Relaxed structures: Ti3SiC2 on In2AsP(110)

The contact is strained to fit the semiconductor's face, in one or more orientations, and the learned potential PET-MAD chose the terminations. DFT then relaxed each cell, with the semiconductor's middle held.

A periodic cell with two interfaces (As31C72In52P25Si24Ti108), relaxed in r2SCAN:
312
Lattice="0 6.001 0 -16.9916 0 0 3.4801 1.8665 52.555" pbc="T T T"
In -12.744 0.047 1.062
In -8.496 0.047 1.062
In -4.248 0.047 1.062
In 0 0.047 1.062
P -14.868 1.5 1.062
P -10.62 1.5 1.062
P -6.372 1.5 1.062
P -2.124 1.5 1.062
In -14.868 2.953 3.186
In -10.62 2.953 3.186
In -6.372 2.953 3.186
In -2.124 2.953 3.186
As -12.744 4.501 3.186
As -8.496 4.501 3.186
As -4.248 4.501 3.186
As 0 4.501 3.186
P -14.868 1.5 5.309
P -10.62 1.5 5.309
P -6.372 1.5 5.309
P -2.124 1.5 5.309
In -12.744 6.048 5.309
In -8.496 6.048 5.309
In -4.248 6.048 5.309
In 0 6.048 5.309
In -6.39 2.846 7.425
In -14.852 3.01 7.441
In -10.619 2.993 7.379
In -2.179 3.01 7.367
As -8.453 4.42 7.355
As -4.341 4.443 7.381
As -0.033 4.521 7.503
As -12.718 4.56 7.547
P -10.399 1.495 9.412
P -2.373 1.52 9.393
P -14.868 1.433 9.467
P -6.376 1.425 9.526
In -8.426 5.895 9.474
In -4.302 5.874 9.533
In -0.166 6.234 9.524
In -12.593 6.189 9.684
In -3.253 2.119 11.735
In -9.785 2.274 11.748
In -6.54 2.626 11.779
In -14.959 2.141 11.88
As -8.448 4.847 11.925
As -0.598 3.418 12.102
As -12.384 3.541 12.088
As -3.94 5.004 12.068
As -0.476 6.048 12.18
P -12.35 6.072 12.291
Ti -11.189 1.754 14.119
Ti -5.396 1.752 14.145
Ti -8.257 3.261 14.082
Ti -2.527 3.298 14.129
Ti -11.169 4.763 14.115
Ti -5.414 4.77 14.106
Ti -8.276 6.283 14.086
Ti -2.557 6.276 14.073
Ti 0.249 1.767 14.154
Ti 0.239 4.749 14.228
Ti -13.928 6.268 14.205
Ti -13.916 3.27 14.254
C -7.302 1.773 15.139
C -10.148 3.255 15.138
C -4.467 3.272 15.128
C -7.342 4.777 15.134
C -10.13 6.264 15.116
C -13.002 1.763 15.228
C -1.635 1.774 15.18
C -1.632 4.786 15.19
C -15.801 6.273 15.239
C -4.454 6.251 15.153
C -15.796 3.249 15.257
C -12.977 4.776 15.256
Ti -9.228 1.766 16.443
Ti -6.4 3.269 16.447
Ti -9.211 4.759 16.434
Ti -6.398 6.266 16.448
Ti -14.897 1.76 16.54
Ti -3.529 1.765 16.459
Ti -12.025 3.267 16.515
Ti -0.717 3.26 16.512
Ti -14.873 4.77 16.535
Ti -3.538 4.772 16.466
Ti -12.033 6.261 16.511
Ti -0.722 6.274 16.506
C -11.096 1.763 17.746
C -5.457 1.764 17.711
C -8.279 3.268 17.712
C -2.626 3.267 17.741
C -11.1 4.762 17.748
C -5.456 4.765 17.715
C -8.28 6.261 17.709
C -2.626 6.268 17.74
C 0.207 1.764 17.78
C -13.94 3.263 17.792
C 0.203 4.767 17.784
C -13.942 6.263 17.79
Ti -7.33 1.763 18.799
Ti -1.694 1.765 18.825
Ti -10.145 3.26 18.82
Ti -4.519 3.264 18.797
Ti -7.335 4.765 18.806
Ti -1.686 4.765 18.843
Ti -10.145 6.26 18.814
Ti -4.52 6.269 18.802
Ti -12.984 1.763 18.856
Ti 1.152 3.266 18.866
Ti -12.979 4.762 18.86
Ti 1.151 6.266 18.866
Si -3.54 1.766 20.849
Si -6.339 3.239 20.841
Si -9.138 4.766 20.847
Si -3.537 4.759 20.845
Si -6.34 6.285 20.843
Si -9.162 1.747 20.853
Si -14.835 1.763 20.873
Si -11.966 3.241 20.863
Si -0.684 3.215 20.864
Si -14.795 4.763 20.873
Si -11.973 6.283 20.863
Si -0.696 6.306 20.864
Ti -13.005 1.758 22.88
Ti -7.345 1.758 22.879
Ti -1.691 1.759 22.885
Ti -10.169 3.258 22.879
Ti -4.52 3.259 22.882
Ti 1.152 3.259 22.875
Ti -13 4.758 22.877
Ti -7.341 4.758 22.873
Ti -1.688 4.759 22.867
Ti -10.169 6.257 22.882
Ti -4.519 6.259 22.88
Ti 1.153 6.26 22.875
C -11.111 1.758 23.965
C -5.455 1.758 23.967
C 0.21 1.758 23.963
C -13.945 3.258 23.964
C -8.279 3.259 23.967
C -2.625 3.261 23.962
C -11.11 4.757 23.965
C -5.455 4.759 23.965
C 0.208 4.759 23.955
C -13.946 6.258 23.963
C -8.28 6.258 23.966
C -2.626 6.257 23.961
Ti -14.88 1.757 25.237
Ti -9.211 1.757 25.243
Ti -3.549 1.757 25.239
Ti -12.045 3.257 25.241
Ti -6.383 3.258 25.242
Ti -0.717 3.259 25.237
Ti -14.879 4.758 25.238
Ti -9.211 4.757 25.242
Ti -3.548 4.758 25.24
Ti -12.046 6.258 25.24
Ti -6.383 6.257 25.241
Ti -0.718 6.257 25.237
C -12.979 1.758 26.512
C -7.309 1.757 26.517
C -1.646 1.757 26.51
C -10.145 3.258 26.516
C -4.476 3.258 26.515
C 1.179 3.258 26.512
C -12.981 4.757 26.516
C -7.308 4.757 26.523
C -1.647 4.757 26.512
C -10.143 6.257 26.517
C -4.474 6.256 26.515
C 1.181 6.256 26.513
Ti -11.084 1.757 27.597
Ti -5.408 1.757 27.594
Ti 0.243 1.757 27.598
Ti -13.923 3.256 27.6
Ti -8.249 3.256 27.604
Ti -2.582 3.256 27.6
Ti -11.088 4.758 27.603
Ti -5.411 4.757 27.607
Ti 0.24 4.756 27.605
Ti -13.921 6.257 27.597
Ti -8.248 6.257 27.604
Ti -2.581 6.258 27.599
Si -14.934 1.747 29.626
Si -9.254 1.756 29.613
Si -3.569 1.751 29.632
Si -12.117 3.231 29.617
Si -6.404 3.223 29.621
Si -0.777 3.23 29.639
Si -14.956 4.766 29.631
Si -9.289 4.754 29.615
Si -3.575 4.757 29.634
Si -12.112 6.286 29.618
Si -6.398 6.291 29.62
Si -0.765 6.28 29.636
Ti -11.099 1.759 31.633
Ti -8.249 3.254 31.625
Ti -11.1 4.753 31.629
Ti -5.405 4.753 31.65
Ti -8.248 6.255 31.62
Ti -5.401 1.753 31.656
Ti 0.23 1.755 31.679
Ti -13.936 3.259 31.658
Ti -2.584 3.254 31.685
Ti 0.231 4.755 31.677
Ti -13.936 6.259 31.656
Ti -2.588 6.254 31.682
C -12.988 1.757 32.734
C -7.305 1.753 32.711
C -10.147 3.258 32.703
C -12.987 4.759 32.729
C -7.304 4.754 32.704
C -10.149 6.256 32.702
C -1.647 1.754 32.778
C -4.471 3.252 32.752
C 1.176 3.257 32.756
C -1.648 4.755 32.769
C -4.469 6.253 32.753
C 1.175 6.255 32.763
Ti 2.121 1.749 34.013
Ti -9.209 1.751 33.95
Ti -3.552 1.751 34.032
Ti -6.377 3.243 33.981
Ti -0.718 3.248 34.045
Ti -12.06 3.26 33.988
Ti -9.216 4.76 33.961
Ti -3.553 4.751 34.034
Ti 2.111 4.766 34.021
Ti -12.051 6.26 33.977
Ti -6.373 6.263 33.971
Ti -0.711 6.26 34.035
C -8.291 3.256 35.241
C -8.294 6.259 35.249
C -11.094 1.753 35.27
C -5.46 1.75 35.303
C -13.954 3.261 35.314
C -5.471 4.74 35.289
C -11.13 4.762 35.265
C 0.215 4.751 35.342
C -13.94 6.259 35.312
C 0.205 1.754 35.352
C -2.635 3.255 35.351
C -2.615 6.255 35.367
Ti -7.39 1.742 36.339
Ti -10.136 3.245 36.266
Ti 1.223 3.231 36.344
Ti -7.301 4.78 36.253
Ti -10.178 6.265 36.325
Ti -12.995 1.744 36.362
Ti -1.697 1.748 36.438
Ti -4.51 3.223 36.386
Ti -12.955 4.792 36.354
Ti -1.641 4.767 36.373
Ti -4.584 6.248 36.381
Ti 1.129 6.272 36.42
As -9.253 1.879 38.236
As 2.24 1.752 38.316
As -3.716 1.65 38.365
As -6.592 6.214 38.35
As -11.917 6.317 38.363
As -0.766 6.204 38.453
In -6.656 3.462 38.613
In -11.68 3.604 38.615
In -3.309 4.653 38.727
In 1.862 4.731 38.757
In -0.727 2.01 40.59
In -9.229 1.843 40.9
In -13.726 1.883 40.89
In -4.722 1.877 40.958
P -2.789 3.547 40.999
P 1.329 3.567 40.995
P -11.468 3.119 41.063
P -6.979 3.102 41.073
As -0.737 6.569 42.909
In -11.444 4.791 42.979
In -7.047 4.787 42.979
As -9.243 6.23 42.954
As -13.564 6.329 42.995
As -4.91 6.299 43.022
In -2.721 4.89 43.135
In 1.255 4.896 43.135
In -13.492 1.919 45.104
In -9.251 1.873 45.066
In -5.006 1.918 45.107
In -0.75 1.934 45.137
P -11.369 3.357 45.12
P -7.132 3.353 45.12
P -2.868 3.361 45.165
P 1.365 3.365 45.167
In -11.388 4.819 47.246
In -7.14 4.819 47.246
In -2.892 4.819 47.246
In 1.356 4.819 47.246
As -13.511 6.368 47.246
As -9.264 6.368 47.246
As -5.016 6.368 47.246
As -0.768 6.368 47.246
In -13.511 1.914 49.37
In -9.264 1.914 49.37
In -5.016 1.914 49.37
In -0.768 1.914 49.37
P -11.388 3.367 49.37
P -7.14 3.367 49.37
P -2.892 3.367 49.37
P 1.356 3.367 49.37
In -11.388 4.819 51.493
In -7.14 4.819 51.493
In -2.892 4.819 51.493
In 1.356 4.819 51.493
As -13.511 6.368 51.493
As -9.264 6.368 51.493
As -5.016 6.368 51.493
As -0.768 6.368 51.493
